Relaxed point defects in Ti2GeSi3 (C2221)

Each is one defect in a periodic cell, named by the atoms that it adds and removes. Nearby atoms may have rearranged, and its site needn't be the most stable one. Unless it was free, the lattice is the bulk crystal's, which may come from another functional.

One interstitial He atom (Ge8HeSi24Ti16), relaxed in r2SCAN with the lattice free:
49
Lattice="-4.8727 -8.4107 -0.0057 -4.8683 8.4082 -0.0107 4.856 0.0039 -8.5714" pbc="T T T"
Ti -1.276 -4.211 -8.576
Ti -3.752 -0.194 -8.577
Ti 1.199 0.008 -8.552
Ti -1.263 4.173 -8.565
Si 1.238 -2.622 -8.504
Si -0.987 1.425 -8.501
Si 3.668 1.365 -8.538
Si 1.228 5.504 -8.53
He -3.359 1.474 -8.155
Ge -0.022 -4.985 -6.431
Si -2.443 -3.48 -6.414
Ti -0.031 -2.086 -6.398
Ge -2.452 -0.715 -6.418
Ge 2.42 -0.709 -6.399
Si -4.95 0.68 -6.388
Si 0.011 0.688 -6.379
Ti 2.411 2.107 -6.42
Ti -2.448 2.158 -6.429
Ge -0.012 3.493 -6.409
Si -2.459 4.949 -6.413
Ti -0.023 6.305 -6.429
Si -1.248 -5.615 -4.283
Ti -3.648 -4.224 -4.286
Si -1.264 -2.848 -4.304
Si -3.713 -1.399 -4.255
Ti -6.103 -0.019 -4.252
Ti -1.22 -0.028 -4.275
Si -3.691 1.354 -4.318
Si 1.192 1.372 -4.276
Ti -3.654 4.172 -4.292
Si -1.283 5.587 -4.317
Si 1.173 -1.398 -4.238
Si -1.249 2.799 -4.247
Si -2.399 -5.026 -2.196
Ge -4.911 -3.462 -2.186
Ti -2.454 -2.122 -2.157
Ti -4.869 2.088 -2.164
Si -2.442 3.45 -2.154
Ti -4.881 -6.299 -2.145
Si -0.032 -0.765 -2.15
Si -4.879 -0.725 -2.124
Ge -7.322 0.704 -2.073
Ge -2.439 0.702 -2.137
Ge -4.885 4.905 -2.147
Ti -2.453 6.288 -2.121
Si -3.71 -4.951 -0.164
Si -6.069 -1.393 -0.014
Si -1.215 -1.428 -0.024
Si -3.611 2.831 -0.03

One interstitial Cl atom (ClGe12Si36Ti24), relaxed in r2SCAN with the lattice free:
73
Lattice="-9.8216 0.0088 0.036 -4.8791 0.0119 -8.5653 7.3775 -12.6863 -0.0162" pbc="T T T"
Ti -1.285 -12.443 -8.565
Si -3.684 -11.194 -8.558
Si -1.188 -7.063 -8.556
Si 1.309 -11.063 -8.548
Si -6.093 -7.06 -8.53
Ti -10.993 -4.289 -8.536
Si -8.647 -3.101 -8.518
Cl -6.767 -1.017 -8.498
Si -12.583 -2.416 -8.034
Si 2.421 -11.929 -6.484
Ge -4.884 -4.907 -6.454
Ti -4.901 -2.063 -6.498
Si -2.535 -11.765 -6.41
Ti -4.923 -10.513 -6.418
Ti -0.013 -10.514 -6.449
Ge -7.36 -9.14 -6.423
Ge -2.467 -9.118 -6.426
Si -4.907 -7.672 -6.421
Si -0.002 -7.716 -6.438
Ti -2.45 -6.352 -6.433
Ti -7.356 -6.312 -6.412
Ge -9.783 -4.985 -6.375
Si -7.348 -3.452 -6.418
Ti -9.843 -2.115 -6.388
Si -2.314 -3.743 -6.258
Ge -12.309 -0.576 -6.313
Ge -7.746 -0.525 -6.136
Si 3.622 -11.244 -4.356
Ti -3.662 -12.644 -4.264
Ti 1.275 -12.646 -4.318
Si -1.251 -11.198 -4.306
Si 1.206 -9.799 -4.281
Ti -6.125 -8.41 -4.278
Ti -1.21 -8.426 -4.287
Si 1.207 -7.066 -4.325
Si -3.728 -7.049 -4.311
Si -1.279 -5.667 -4.26
Si -6.155 -5.578 -4.257
Ti -8.542 -4.229 -4.288
Ti -3.699 -4.224 -4.259
Si -6.179 -2.788 -4.323
Si -1.291 -2.755 -4.277
Si -3.726 -1.424 -4.272
Si -3.734 -9.793 -4.244
Si -8.698 -1.551 -4.135
Ge -0.074 -3.77 -2.285
Ge 0.03 -11.945 -2.194
Ge 4.878 -11.833 -2.221
Ti 2.445 -10.554 -2.161
Si 0.002 -9.18 -2.152
Ge 2.448 -7.717 -2.163
Si -2.509 -4.998 -2.151
Ge -4.958 -3.476 -2.151
Si -4.858 -0.707 -2.189
Si -9.713 -0.534 -2.207
Ti -2.463 -10.566 -2.131
Si -4.929 -9.149 -2.127
Ge -2.469 -7.744 -2.144
Ti -4.931 -6.351 -2.14
Ti -0.015 -6.392 -2.14
Si -7.361 -4.96 -2.112
Ti -7.353 -2.133 -2.056
Ti -2.464 -2.104 -2.087
Si 0.129 -2.205 -0.589
Si -5.912 -1.111 -0.079
Ti -1.168 -12.576 0.004
Si -1.198 -9.774 -0.034
Si 3.683 -9.737 -0.045
Ti -3.723 -8.381 0.014
Ti 1.188 -8.41 -0.011
Si -3.681 -5.652 -0.022
Si 1.256 -5.642 -0.04
Ti -1.304 -4.324 -0.011
